Relaxed crystal structures

La3Al4Si6 (P-3m1), relaxed in r2SCAN:
{"group": "P-3m1", "cell": {"a": 4.193, "c": 18.582}, "sites": [["La", "1a", 0, 0, 0], ["La", "2c", 0, 0, 0.3868], ["Al", "2d", "1/3", "2/3", 0.1406], ["Al", "2d", "1/3", "2/3", 0.7587], ["Si", "2d", "1/3", "2/3", 0.2775], ["Si", "2d", "1/3", "2/3", 0.503], ["Si", "2d", "1/3", "2/3", 0.8955]]}

BaCa2Al2Si2 (Immm), relaxed in r2SCAN:
{"group": "Immm", "cell": {"a": 4.19, "b": 4.828, "c": 18.612}, "sites": [["Ba", "2a", 0, 0, 0], ["Ca", "4j", 0.5, 0, 0.188], ["Al", "4i", 0, 0, 0.4279], ["Si", "4j", 0.5, 0, 0.3537]]}
